Relaxed crystal structures

Lu4Zr3O12 (P-1), relaxed in r2SCAN+rVV10:
{"group": "P-1", "cell": {"a": 6.261, "b": 6.285, "c": 6.425, "alpha": 99.79, "beta": 98.96, "gamma": 99.44}, "sites": [["Lu", "2i", 0.306, 0.1355, 0.6111], ["Lu", "2i", 0.3886, 0.6984, 0.865], ["Zr", "1a", 0, 0, 0], ["Zr", "2i", 0.1497, 0.6052, 0.3252], ["O", "2i", 0.0324, 0.6763, 0.8936], ["O", "2i", 0.0797, 0.9207, 0.3111], ["O", "2i", 0.173, 0.4286, 0.5737], ["O", "2i", 0.3161, 0.0691, 0.9411], ["O", "2i", 0.4157, 0.5801, 0.1784], ["O", "2i", 0.4157, 0.8131, 0.5673]]}

SrPbO2 (C2/c), relaxed in r2SCAN+rVV10:
{"group": "C2/c", "cell": {"a": 7.629, "b": 7.276, "c": 6.32, "beta": 127}, "sites": [["Sr", "4e", 0, 0.6299, 0.25], ["Pb", "4e", 0, 0.1271, 0.25], ["O", "8f", 0.22, 0.9171, 0.2681]]}

SrPbO2 (C2/c), relaxed in r2SCAN0:
{"group": "C2/c", "cell": {"a": 7.675, "b": 7.306, "c": 6.297, "beta": 127.25}, "sites": [["Sr", "4e", 0, 0.6303, 0.25], ["Pb", "4e", 0, 0.1247, 0.25], ["O", "8f", 0.2154, 0.9206, 0.2684]]}
